Relaxed structures from a DFT study of interstitial H at the antiphase boundary on (110) in GaAs (F-43m); after sliding sideways from the ideal structure

They can include metastable forms, forms that only their symmetry keeps from distorting, and reference structures, such as a clean host or a free molecule. Many lattices were held, and may come from another functional. Learned potentials proposed many of the starting structures, and made any amorphous part.

A periodic cell with the fault and a point defect at one site (108 As, 108 Ga and 1 H atoms, charge +1), relaxed in r2SCAN:
217
Lattice="0 11.3437 0 -12.0318 0 0 0 0 36.1827" pbc="T T T"
As -8.023 4.388 0.948
As -4.012 4.389 0.949
As -0.001 4.389 0.947
As -8.022 10.06 0.949
As -4.012 10.06 0.948
As -0.002 10.061 0.949
Ga -10.028 2.973 0.956
Ga -6.017 2.972 0.955
Ga -2.007 2.974 0.956
Ga -10.028 8.645 0.956
Ga -6.017 8.644 0.955
Ga -2.007 8.645 0.956
Ga -8.022 0.135 2.943
Ga -4.012 0.135 2.942
Ga -0.002 0.136 2.943
Ga -8.023 5.808 2.941
Ga -4.012 5.807 2.943
Ga -0.001 5.809 2.94
As -10.027 1.551 2.974
As -6.017 1.552 2.974
As -2.007 1.552 2.974
As -10.027 7.225 2.974
As -6.017 7.223 2.974
As -2.007 7.224 2.974
Ga -10.028 2.995 4.965
Ga -6.018 2.995 4.967
Ga -2.005 2.996 4.966
As -8.023 4.406 4.953
As -4.012 4.406 4.957
As 0 4.407 4.953
Ga -10.028 8.668 4.968
Ga -6.016 8.666 4.968
Ga -2.008 8.667 4.968
As -8.022 10.078 4.957
As -4.012 10.08 4.954
As -0.002 10.079 4.957
As -6.018 7.155 6.95
As -2.006 7.155 6.949
Ga -8.022 0.031 7.044
Ga -4.012 0.029 7.044
Ga -0.002 0.03 7.045
As -10.028 1.484 6.952
As -6.017 1.485 6.951
As -2.006 1.486 6.95
Ga -12.03 5.703 7.039
Ga -8.026 5.704 7.038
Ga -4.012 5.699 7.046
As -10.028 7.162 6.954
Ga -12.029 4.214 8.945
Ga -8.026 4.215 8.944
Ga -4.012 9.874 8.942
As -10.027 2.756 9.038
As -6.023 2.755 9.04
As -2.001 2.754 9.04
Ga -4.012 4.204 8.952
As -10.028 8.427 9.049
As -6.02 8.425 9.038
As -2.005 8.425 9.038
Ga -12.028 9.88 8.955
Ga -8.027 9.881 8.954
Ga -10.027 1.238 11.029
Ga -6.019 1.23 11.024
Ga -2.003 1.23 11.024
As -12.017 5.518 11.015
As -8.036 5.518 11.016
As -4.011 5.509 11.028
Ga -6.021 6.913 11.032
Ga -2 6.913 11.032
As -12.027 11.166 11.038
As -8.028 11.166 11.038
As -4.011 11.173 11.019
Ga -10.026 6.973 11.1
As -10.027 2.688 13.013
As -6.008 2.681 13.002
As -2.015 2.68 13.002
Ga -8.012 4.093 13.009
Ga -4.011 4.108 13.045
Ga -0.011 4.094 13.009
As -6.023 8.38 13.002
As -1.999 8.38 13.002
Ga -11.96 9.724 13.047
Ga -8.093 9.724 13.047
Ga -4.011 9.78 13.038
As -10.026 8.249 13.169
Ga -10.027 1.26 15.042
Ga -6.012 1.271 15.036
Ga -2.007 1.272 15.037
As -7.929 5.487 14.993
As -4.011 5.525 15.041
As -0.095 5.488 14.992
Ga -5.995 6.957 15.017
Ga -2.028 6.958 15.017
As -8.014 11.201 15.013
As -4.01 11.196 15.033
As -0.007 11.2 15.013
Ga -10.027 6.52 15.654
As -10.026 2.689 17.032
Ga -8.017 4.116 17.028
Ga -4.009 4.09 17.043
Ga 0 4.119 17.028
H -10.031 5.574 17.007
As -6.02 8.366 17.038
As -2 8.366 17.039
Ga -8 9.824 17.041
Ga -4.01 9.774 17.041
Ga -0.019 9.824 17.041
As -6.012 2.678 17.051
As -2.006 2.679 17.051
As -10.025 8.477 17.103
Ga -10.026 1.277 19.045
As -8.013 5.535 19.041
As -4.01 5.53 19.035
As -0.008 5.536 19.042
Ga -10.026 6.955 19.033
Ga -6.001 1.273 19.062
Ga -2.019 1.273 19.062
Ga -6.015 6.943 19.055
Ga -2.006 6.943 19.056
As -8.011 11.217 19.056
As -4.01 11.187 19.05
As -0.01 11.217 19.056
Ga -8.016 4.117 21.034
Ga -4.01 4.118 21.038
Ga -0.005 4.118 21.035
Ga -12.023 9.779 21.043
Ga -8.028 9.778 21.043
Ga -4.01 9.774 21.046
As -10.027 2.703 21.062
As -6.011 2.7 21.073
As -2.01 2.7 21.073
As -10.026 8.36 21.086
As -6.017 8.366 21.071
As -2.002 8.367 21.071
As -4.01 5.516 23.049
As -8.021 11.188 23.048
As -4.01 11.184 23.05
As 0 11.188 23.048
Ga -10.026 1.255 23.054
Ga -6.015 1.252 23.063
Ga -2.006 1.252 23.063
As -12.03 5.512 23.051
As -8.024 5.512 23.051
Ga -10.027 6.927 23.073
Ga -6.019 6.921 23.062
Ga -2.002 6.921 23.062
As -10.026 2.765 25.039
As -6.016 2.765 25.042
As -2.006 2.766 25.042
As -10.027 8.437 25.049
As -6.018 8.437 25.04
As -2.005 8.438 25.04
Ga -8.021 4.218 25.137
Ga -4.011 4.22 25.136
Ga 0 4.217 25.137
Ga -8.022 9.893 25.135
Ga -4.011 9.89 25.137
Ga 0 9.892 25.135
Ga -8.022 0.042 27.035
Ga -4.011 0.041 27.035
Ga -0.001 0.042 27.034
Ga -8.023 5.714 27.036
Ga -4.011 5.715 27.034
Ga 0 5.714 27.035
As -10.027 1.496 27.134
As -6.016 1.495 27.136
As -2.007 1.496 27.136
As -10.027 7.168 27.142
As -6.017 7.168 27.134
As -2.005 7.168 27.135
Ga -10.028 3.009 29.108
Ga -6.017 3.008 29.109
Ga -2.007 3.009 29.109
As -8.022 4.418 29.127
As -4.012 4.419 29.126
As -0.001 4.418 29.127
Ga -10.028 8.682 29.113
Ga -6.017 8.68 29.109
Ga -2.006 8.681 29.109
As -8.022 10.091 29.127
As -4.012 10.09 29.127
As -0.001 10.091 29.127
Ga -8.023 0.146 31.133
Ga -4.012 0.145 31.133
Ga -0.002 0.147 31.133
As -10.028 1.562 31.105
As -6.017 1.561 31.106
As -2.007 1.562 31.106
Ga -8.023 5.817 31.133
Ga -4.012 5.817 31.133
Ga -0.001 5.818 31.133
As -10.028 7.234 31.108
As -6.018 7.233 31.106
As -2.007 7.233 31.105
Ga -10.028 2.978 33.119
Ga -6.017 2.978 33.119
Ga -2.007 2.978 33.119
As -8.023 4.393 33.131
As -4.012 4.394 33.131
As -0.002 4.394 33.13
Ga -6.018 8.65 33.119
Ga -10.028 8.65 33.12
Ga -2.007 8.65 33.119
As -8.023 10.066 33.131
As -4.012 10.065 33.131
As -0.002 10.066 33.131
Ga -8.023 0.139 35.129
Ga -4.012 0.139 35.129
Ga -0.002 0.139 35.129
As -10.028 1.556 35.131
As -6.017 1.555 35.13
As -2.007 1.556 35.131
Ga -8.024 5.811 35.128
Ga -4.012 5.811 35.129
Ga -0.002 5.811 35.128
As -10.028 7.228 35.132
As -6.018 7.227 35.13
As -2.007 7.228 35.131

A periodic cell with the fault and a point defect at one site (108 As, 108 Ga and 1 H atoms, charge +1), relaxed in r2SCAN:
217
Lattice="0 11.3437 0 -12.0318 0 0 0 0 36.1827" pbc="T T T"
Ga -10.014 2.99 0.931
Ga -6.016 2.989 0.948
Ga -2.018 2.99 0.93
As -8.018 4.412 0.936
As -4.015 4.412 0.936
As -0.001 4.394 0.865
Ga -10.026 8.669 0.942
Ga -6.016 8.656 0.941
Ga -2.007 8.67 0.941
As -8.016 10.077 0.934
As -4.017 10.077 0.933
As 0 10.084 0.937
Ga -0.001 5.859 2.794
Ga -8.008 0.141 2.93
Ga -4.025 0.141 2.93
Ga -0.001 0.154 2.931
As -10.015 1.559 2.947
As -2.019 1.559 2.946
Ga -8.018 5.826 2.928
Ga -4.016 5.826 2.928
As -6.017 1.578 2.973
As -10.023 7.247 2.966
As -6.017 7.247 2.968
As -2.011 7.247 2.966
As -0.001 4.219 4.644
As -8.021 10.097 4.948
As -4.014 10.097 4.948
As -0.001 10.112 4.948
Ga -9.93 2.952 4.967
Ga -6.017 3.012 4.979
Ga -2.104 2.952 4.966
As -8.01 4.448 4.955
As -4.025 4.449 4.954
Ga -10.037 8.701 4.959
Ga -6.017 8.681 4.971
Ga -1.998 8.702 4.959
H -0.001 5.32 5.717
As -6.017 1.5 6.949
As -10.025 1.485 6.956
As -2.009 1.486 6.956
As -9.99 7.222 6.974
As -6.018 7.179 6.953
As -2.046 7.223 6.974
Ga -8.013 0.031 7.054
Ga -4.021 0.031 7.055
Ga -0.001 0.033 7.056
Ga -8.012 5.707 7.072
Ga -4.024 5.707 7.072
Ga -0.003 5.954 7.466
Ga -0.001 4.14 9.048
Ga -8.012 4.22 8.967
Ga -4.023 4.22 8.967
Ga -8.003 9.907 8.97
Ga -4.031 9.907 8.97
Ga -0.001 9.905 8.97
As -10.007 2.747 9.059
As -2.028 2.747 9.059
As -6.017 2.752 9.059
As -6.017 8.428 9.066
As -10.016 8.461 9.093
As -2.018 8.461 9.094
Ga -10.025 1.238 11.048
Ga -2.008 1.237 11.048
Ga -6.017 1.25 11.047
Ga -6.017 6.913 11.04
As -8.02 5.499 11.06
As -4.014 5.499 11.06
As -0.001 5.505 11.089
Ga -10.019 6.913 11.051
Ga -2.016 6.913 11.051
As -8.017 11.18 11.065
As -4.017 11.18 11.065
As -0.001 11.179 11.064
As -10.025 2.682 13.037
As -6.016 2.686 13.039
As -2.008 2.682 13.037
As -10.026 8.355 13.039
As -6.016 8.352 13.033
As -2.007 8.355 13.039
Ga -8.021 4.099 13.07
Ga -4.011 4.099 13.07
Ga -0.001 4.092 13.091
Ga -8.019 9.77 13.068
Ga -4.013 9.77 13.068
Ga -0.001 9.769 13.068
Ga -10.025 1.258 15.053
Ga -6.016 1.26 15.052
Ga -2.006 1.258 15.053
As -8.021 5.517 15.06
As -4.01 5.517 15.06
As 0 5.52 15.07
Ga -10.025 6.933 15.056
Ga -6.016 6.933 15.052
Ga -2.006 6.933 15.056
As -8.02 11.187 15.059
As -4.011 11.187 15.059
As 0 11.188 15.058
As -10.025 2.679 17.055
As -6.015 2.679 17.056
As -2.005 2.679 17.055
Ga -8.02 4.095 17.06
Ga -4.01 4.095 17.06
Ga 0.001 4.094 17.065
As -10.025 8.352 17.058
As -6.015 8.35 17.056
As -2.005 8.352 17.058
Ga -8.019 9.767 17.061
Ga -4.011 9.767 17.06
Ga 0.001 9.768 17.06
Ga -10.024 1.258 19.067
Ga -6.014 1.259 19.068
Ga -2.004 1.258 19.067
As -12.03 5.515 19.055
As -8.019 5.515 19.052
As -4.009 5.515 19.052
Ga -10.025 6.93 19.068
Ga -6.014 6.93 19.068
Ga -2.004 6.93 19.068
As -12.03 11.187 19.052
As -8.019 11.187 19.052
As -4.009 11.187 19.052
Ga -12.029 4.093 21.05
Ga -8.019 4.094 21.049
Ga -4.008 4.094 21.049
Ga -12.029 9.766 21.049
Ga -8.018 9.766 21.049
Ga -4.008 9.766 21.049
As -10.024 2.679 21.074
As -6.013 2.679 21.075
As -2.003 2.678 21.074
As -10.024 8.351 21.074
As -6.013 8.351 21.075
As -2.003 8.351 21.074
As -12.029 5.5 23.046
As -8.018 5.499 23.047
As -4.007 5.499 23.047
As -12.029 11.171 23.047
As -8.018 11.171 23.047
As -4.008 11.171 23.047
Ga -10.023 1.236 23.072
Ga -6.013 1.236 23.073
Ga -2.002 1.236 23.072
Ga -10.023 6.908 23.072
Ga -6.013 6.907 23.072
Ga -2.002 6.908 23.072
As -10.023 2.759 25.035
As -6.012 2.759 25.036
As -2.002 2.759 25.035
As -10.022 8.431 25.035
As -6.012 8.43 25.035
As -2.002 8.431 25.036
Ga -12.028 4.212 25.138
Ga -8.018 4.212 25.141
Ga -4.007 4.212 25.141
Ga -12.028 9.884 25.141
Ga -8.017 9.884 25.141
Ga -4.008 9.884 25.141
Ga -12.028 0.044 27.028
Ga -8.017 0.044 27.028
Ga -4.008 0.044 27.028
Ga -12.028 5.717 27.023
Ga -8.018 5.716 27.029
Ga -4.007 5.716 27.029
As -10.023 1.497 27.135
As -6.012 1.498 27.136
As -2.002 1.497 27.135
As -10.023 7.17 27.135
As -6.012 7.169 27.136
As -2.002 7.17 27.136
Ga -10.023 3.02 29.096
Ga -6.013 3.02 29.098
Ga -2.003 3.02 29.096
As -12.029 4.428 29.116
As -8.019 4.429 29.125
As -4.008 4.429 29.125
Ga -10.023 8.692 29.097
Ga -6.013 8.69 29.097
Ga -2.003 8.692 29.098
As -12.029 10.1 29.125
As -8.017 10.1 29.124
As -4.009 10.1 29.124
Ga -12.029 0.161 31.121
Ga -8.018 0.161 31.12
Ga -4.01 0.161 31.12
As -10.023 1.575 31.096
As -6.014 1.578 31.099
As -2.004 1.575 31.095
Ga -12.03 5.836 31.107
Ga -8.019 5.833 31.122
Ga -4.008 5.833 31.122
As -10.024 7.25 31.098
As -6.014 7.247 31.098
As -2.004 7.25 31.098
Ga -10.023 2.996 33.1
Ga -6.015 2.996 33.107
Ga -2.006 2.995 33.1
As -12.03 4.408 33.097
As -8.02 4.412 33.122
As -4.009 4.411 33.122
Ga -10.024 8.671 33.104
Ga -6.015 8.666 33.104
Ga -2.006 8.671 33.104
As -12.03 10.084 33.122
As -8.018 10.084 33.12
As -4.012 10.084 33.12
Ga -8.018 0.155 35.113
Ga -4.014 0.155 35.113
Ga 0 0.16 35.114
As -10.023 1.572 35.114
As -6.016 1.576 35.123
As -2.008 1.571 35.113
Ga -8.021 5.83 35.113
Ga -4.01 5.83 35.113
Ga 0 5.839 35.07
As -6.016 7.245 35.118
As -10.025 7.251 35.118
As -2.007 7.251 35.118

A periodic cell with the fault and a point defect at one site (108 As, 108 Ga and 1 H atoms, charge +1), relaxed in r2SCAN:
217
Lattice="0 11.3437 0 -12.0318 0 0 0 0 36.1827" pbc="T T T"
Ga -10.032 3.004 0.94
Ga -6.024 2.998 0.94
Ga -2.013 3.006 0.933
As -8.026 4.419 0.939
As -4.021 4.414 0.932
As -0.005 4.418 0.936
Ga -10.029 8.677 0.946
Ga -6.016 8.68 0.94
Ga -2.011 8.678 0.939
As -8.025 10.093 0.941
As -4.013 10.095 0.934
As -0.002 10.094 0.939
Ga -8.02 0.164 2.933
Ga -4.023 0.155 2.932
Ga -0.02 0.181 2.92
Ga -4.025 5.823 2.925
Ga -0.004 5.841 2.923
Ga -8.013 5.858 2.915
As -2.022 7.236 2.943
As -10.03 1.579 2.965
As -6.02 1.581 2.963
As -2.023 1.583 2.952
As -10.03 7.258 2.966
As -6.012 7.265 2.958
Ga -2.009 3.026 4.93
Ga -10.006 3.117 4.874
As -4.01 4.437 4.946
As -0.014 4.449 4.944
As -7.987 4.474 4.93
Ga -2.051 8.646 4.943
As -8.033 10.103 4.941
As -4.024 10.101 4.943
As -0.031 10.054 4.89
Ga -6.008 3.02 4.954
Ga -10.026 8.673 4.98
Ga -6.025 8.684 4.968
As -6.005 1.518 6.946
As -2.066 1.525 6.93
As -10.026 7.164 6.948
As -6.01 7.175 6.946
As -2.013 7.163 6.944
H -11.017 0.931 6.967
As -9.706 1.735 6.964
Ga -0.415 11.074 7.041
Ga -4.042 0.024 7.051
Ga -8.009 5.72 7.055
Ga -4.014 5.703 7.055
Ga -0.003 5.717 7.051
Ga -7.931 11.321 7.064
Ga -0.008 4.228 8.946
Ga -4.001 4.212 8.953
Ga -7.977 4.261 8.982
Ga -0.018 9.806 9.045
Ga -8.015 9.87 8.983
Ga -4.022 9.885 8.959
As -1.996 2.746 9.06
As -9.993 2.819 9.124
As -6.005 2.756 9.065
As -10.019 8.414 9.056
As -6.014 8.416 9.061
As -2.042 8.387 9.071
Ga -10.002 1.226 11.05
Ga -6.004 1.238 11.037
Ga -2.009 1.234 11.037
Ga -10.025 6.905 11.043
Ga -6 6.915 11.048
As -12.03 5.491 11.053
As -8.006 5.517 11.076
As -4.014 5.48 11.059
Ga -2.015 6.884 11.055
As -12.024 11.18 11.06
As -8.005 11.163 11.061
As -4.006 11.163 11.054
As -10.022 2.675 13.034
As -6.013 2.671 13.034
As -2.001 2.673 13.03
As -10.022 8.346 13.033
As -2 8.348 13.03
As -6.005 8.351 13.038
Ga -12.029 4.089 13.062
Ga -8.014 4.091 13.068
Ga -4.01 4.086 13.069
Ga -12.024 9.761 13.065
Ga -8.014 9.759 13.07
Ga -4.003 9.767 13.067
Ga -1.999 6.927 15.049
Ga -10.021 1.253 15.053
Ga -6.012 1.252 15.052
Ga -2 1.256 15.05
As -12.027 5.509 15.053
As -8.016 5.51 15.058
As -4.004 5.51 15.055
Ga -10.022 6.925 15.052
Ga -6.009 6.925 15.052
As -12.027 11.183 15.054
As -8.017 11.181 15.058
As -4.004 11.184 15.057
As -10.021 2.675 17.054
As -6.01 2.674 17.054
As -1.999 2.675 17.053
Ga -12.026 4.091 17.057
Ga -8.015 4.091 17.06
Ga -4.005 4.091 17.059
As -10.021 8.345 17.054
As -6.01 8.345 17.055
As -2 8.345 17.053
Ga -12.026 9.762 17.057
Ga -8.016 9.761 17.06
Ga -4.005 9.762 17.058
As -12.027 5.511 19.05
As -12.027 11.183 19.049
Ga -10.022 1.254 19.066
Ga -6.011 1.255 19.067
Ga -2 1.254 19.066
As -8.016 5.512 19.051
As -4.006 5.511 19.051
Ga -10.022 6.926 19.067
Ga -6.011 6.927 19.069
Ga -2 6.926 19.066
As -8.016 11.183 19.051
As -4.005 11.183 19.05
Ga -12.027 4.091 21.049
Ga -8.017 4.092 21.05
Ga -4.006 4.092 21.049
Ga -12.027 9.763 21.049
Ga -8.017 9.764 21.05
Ga -4.006 9.764 21.049
As -10.022 2.676 21.073
As -6.012 2.677 21.074
As -2.001 2.676 21.073
As -10.022 8.349 21.073
As -6.012 8.349 21.075
As -2.001 8.348 21.073
As -12.029 5.498 23.046
As -8.019 5.498 23.047
As -4.008 5.498 23.047
As -12.029 11.17 23.046
As -8.019 11.17 23.047
As -4.008 11.17 23.047
Ga -10.024 1.236 23.074
Ga -6.013 1.235 23.074
Ga -2.003 1.236 23.073
Ga -10.024 6.907 23.073
Ga -6.013 6.907 23.074
Ga -2.003 6.907 23.073
As -10.025 2.76 25.037
As -6.015 2.76 25.037
As -2.004 2.76 25.036
As -10.025 8.432 25.037
As -6.015 8.431 25.037
As -2.004 8.432 25.036
Ga -8.02 4.214 25.143
Ga -4.009 4.214 25.143
Ga 0.001 4.214 25.143
Ga -12.03 9.885 25.143
Ga -8.02 9.885 25.144
Ga -4.009 9.885 25.143
Ga -8.021 0.046 27.031
Ga -4.01 0.046 27.031
Ga 0 0.046 27.03
Ga -8.021 5.718 27.031
Ga -4.01 5.718 27.031
Ga 0 5.719 27.03
As -10.026 1.5 27.138
As -6.016 1.5 27.138
As -2.005 1.5 27.138
As -10.026 7.172 27.138
As -6.016 7.172 27.138
As -2.005 7.172 27.138
Ga -10.027 3.024 29.101
Ga -6.016 3.024 29.1
Ga -2.006 3.024 29.1
As -8.022 4.433 29.128
As -4.011 4.433 29.128
As 0 4.433 29.127
Ga -10.027 8.696 29.101
Ga -6.016 8.696 29.1
Ga -2.006 8.696 29.1
As -8.022 10.105 29.129
As -4.011 10.105 29.128
As 0 10.105 29.128
Ga -8.022 0.167 31.126
Ga -4.012 0.167 31.125
Ga -0.001 0.168 31.125
As -10.028 1.583 31.102
As -6.017 1.582 31.101
As -2.006 1.583 31.101
Ga -8.023 5.839 31.124
Ga -4.012 5.839 31.125
Ga -0.002 5.84 31.124
As -10.028 7.255 31.102
As -6.017 7.254 31.101
As -2.007 7.255 31.101
Ga -10.028 3.006 33.107
Ga -6.018 3.004 33.107
Ga -2.006 3.006 33.105
As -8.023 4.42 33.124
As -4.013 4.42 33.125
As -0.001 4.421 33.124
Ga -10.028 8.676 33.108
Ga -6.017 8.675 33.107
Ga -2.007 8.676 33.107
As -8.023 10.09 33.126
As -4.012 10.09 33.124
As -0.001 10.091 33.125
Ga -8.025 0.166 35.117
Ga -4.014 0.17 35.114
Ga -0.003 0.169 35.115
As -10.029 1.584 35.122
As -6.021 1.582 35.12
As -2.008 1.585 35.117
Ga -8.025 5.838 35.117
Ga -4.016 5.841 35.116
Ga -0.002 5.841 35.116
As -10.029 7.258 35.125
As -6.021 7.257 35.122
As -2.008 7.256 35.121

A periodic cell with the fault and a point defect at one site (108 As, 108 Ga and 1 H atoms, charge +1), relaxed in r2SCAN:
217
Lattice="0 11.3437 0 -12.0318 0 0 0 0 36.1827" pbc="T T T"
Ga -9.942 2.905 0.999
Ga -2.098 2.9 1.007
Ga -6.019 2.985 0.968
As -8.02 4.415 0.957
As -4.018 4.415 0.958
Ga -10.039 8.686 0.985
Ga -6.019 8.654 0.97
Ga -2 8.685 0.985
As -8.02 10.081 0.953
As -4.019 10.08 0.953
As -0.003 10.099 0.955
As -0.006 4.185 1.274
Ga -8.005 0.126 2.978
Ga -4.037 0.123 2.979
Ga -0.004 0.143 2.978
As -10.011 1.535 3.024
As -2.031 1.53 3.029
As -6.02 1.57 2.986
Ga -8.019 5.82 2.969
Ga -4.02 5.821 2.97
As -6.02 7.243 2.986
As -10.018 7.253 2.986
As -2.022 7.253 2.986
Ga -0.004 5.878 3.07
Ga -10.019 3.009 5.011
Ga -6.02 3.007 4.995
Ga -2.02 3.009 5.012
As -8.022 4.424 4.969
As -4.017 4.424 4.969
As -0.004 4.411 5.009
Ga -10.026 8.685 5.006
Ga -6.021 8.663 5.009
Ga -2.013 8.685 5.005
As -8.015 10.082 4.979
As -4.026 10.08 4.98
As -0.003 10.088 4.975
As -10.028 1.488 6.967
As -6.018 1.493 6.96
As -2.01 1.488 6.967
As -10.029 7.161 6.964
As -6.019 7.153 6.969
As -2.009 7.161 6.963
Ga -8.02 0.035 7.075
Ga -4.017 0.035 7.075
Ga -0.003 0.035 7.075
Ga -8.026 5.703 7.076
Ga -4.012 5.704 7.075
Ga -0.003 5.711 7.102
Ga -8.024 4.203 8.964
Ga -4.01 4.204 8.964
Ga -0.002 4.203 8.98
Ga -8.021 9.878 8.964
Ga -4.013 9.879 8.964
Ga -0.001 9.877 8.964
As -10.028 2.75 9.067
As -2.007 2.75 9.068
As -6.017 2.753 9.062
As -10.027 8.425 9.063
As -6.017 8.423 9.064
As -2.008 8.425 9.063
Ga -10.026 1.229 11.035
Ga -6.015 1.232 11.032
Ga -2.005 1.229 11.036
Ga -10.025 6.904 11.033
Ga -6.015 6.903 11.033
Ga -2.005 6.904 11.033
As -8.02 5.495 11.052
As -4.01 5.495 11.053
As 0.001 5.496 11.062
As -8.02 11.166 11.054
As -4.011 11.166 11.055
As 0 11.165 11.054
As -10.024 2.676 13.026
As -6.014 2.676 13.024
As -2.003 2.676 13.027
As -10.024 8.348 13.026
As -6.014 8.347 13.026
As -2.003 8.348 13.026
Ga -12.029 4.091 13.061
Ga -8.019 4.092 13.056
Ga -4.008 4.091 13.056
Ga -12.029 9.762 13.057
Ga -8.018 9.763 13.057
Ga -4.009 9.763 13.057
Ga -10.023 1.257 15.039
Ga -6.012 1.257 15.038
Ga -2.001 1.257 15.04
As -8.017 5.513 15.048
As -4.006 5.513 15.048
Ga -10.022 6.929 15.039
Ga -6.012 6.928 15.038
Ga -2.001 6.929 15.039
As -12.028 11.185 15.048
As -8.017 11.186 15.048
As -4.007 11.186 15.048
As -12.028 5.514 15.051
As -10.022 2.679 17.045
As -6.011 2.68 17.043
As -2 2.679 17.046
Ga -12.027 4.095 17.047
Ga -8.017 4.095 17.046
Ga -4.005 4.095 17.046
As -10.021 8.351 17.045
As -6.011 8.351 17.043
As -2 8.351 17.044
Ga -12.027 9.767 17.046
Ga -8.016 9.767 17.046
Ga -4.006 9.767 17.046
As -12.026 5.519 19.04
As -8.015 5.518 19.041
As -4.005 5.518 19.04
As -12.026 11.19 19.041
As -8.015 11.19 19.041
As -4.005 11.19 19.041
Ga -10.021 1.261 19.054
Ga -6.01 1.261 19.051
Ga -2 1.261 19.054
Ga -10.021 6.933 19.053
Ga -6.01 6.933 19.051
Ga -2 6.934 19.052
Ga -12.026 4.1 21.032
Ga -8.015 4.099 21.034
Ga -4.005 4.099 21.034
Ga -12.026 9.772 21.035
Ga -8.015 9.771 21.035
Ga -4.006 9.771 21.035
As -10.021 2.685 21.063
As -6.01 2.685 21.062
As -2 2.685 21.063
As -10.021 8.357 21.062
As -6.01 8.356 21.063
As -2 8.357 21.062
As -12.027 5.508 23.031
As -8.017 5.507 23.035
As -4.005 5.507 23.035
As -12.027 11.18 23.036
As -8.016 11.179 23.035
As -4.006 11.179 23.035
Ga -10.021 1.244 23.058
Ga -6.011 1.244 23.056
Ga -2.001 1.245 23.058
Ga -10.021 6.916 23.057
Ga -6.011 6.914 23.057
Ga -2.001 6.917 23.056
As -10.021 2.768 25.026
As -6.012 2.769 25.023
As -2.002 2.768 25.027
As -10.022 8.442 25.022
As -6.012 8.439 25.024
As -2.002 8.442 25.022
Ga -12.028 4.22 25.118
Ga -8.016 4.222 25.126
Ga -4.007 4.223 25.127
Ga -12.028 9.894 25.126
Ga -8.015 9.894 25.126
Ga -4.008 9.894 25.126
Ga -12.028 0.053 27.016
Ga -8.016 0.054 27.014
Ga -4.009 0.054 27.014
Ga -12.028 5.731 26.998
Ga -8.018 5.728 27.013
Ga -4.007 5.728 27.013
As -10.022 1.506 27.127
As -6.012 1.51 27.125
As -2.003 1.506 27.127
As -10.023 7.183 27.123
As -6.012 7.182 27.127
As -2.002 7.183 27.123
Ga -10.018 3.028 29.087
Ga -6.013 3.035 29.082
Ga -2.008 3.027 29.087
As -12.029 4.431 29.087
As -8.019 4.442 29.113
As -4.007 4.442 29.113
Ga -10.022 8.707 29.08
Ga -6.013 8.704 29.087
Ga -2.004 8.707 29.08
As -12.029 10.115 29.119
As -8.017 10.115 29.116
As -4.009 10.115 29.116
Ga -8.014 0.177 31.109
Ga -4.015 0.177 31.109
Ga 0.001 0.174 31.116
As -10.025 1.589 31.097
As -6.015 1.596 31.086
As -2.004 1.59 31.098
Ga -8.017 5.843 31.108
Ga -4.012 5.843 31.108
Ga -12.03 5.853 31.057
As -10.021 7.264 31.086
As -6.014 7.26 31.092
As -2.008 7.264 31.085
Ga -9.996 2.998 33.111
Ga -6.017 2.987 33.109
Ga -2.037 2.998 33.113
As -8.01 4.421 33.112
As -4.022 4.421 33.113
As 0 4.395 33.05
Ga -10.004 8.714 33.071
Ga -6.016 8.663 33.107
Ga -2.027 8.714 33.07
As -8.001 10.109 33.115
As -4.031 10.11 33.115
As 0 10.1 33.12
Ga 0 6.146 34.694
Ga -8.017 0.155 35.131
Ga -4.018 0.155 35.132
Ga -0.002 0.159 35.128
As -10.028 1.575 35.125
As -6.018 1.581 35.132
As -2.008 1.576 35.128
Ga -8.006 5.806 35.118
Ga -4.027 5.805 35.119
As -6.017 7.249 35.132
As -9.968 7.308 35.113
As -2.065 7.309 35.111
H -0.033 5.008 36.158
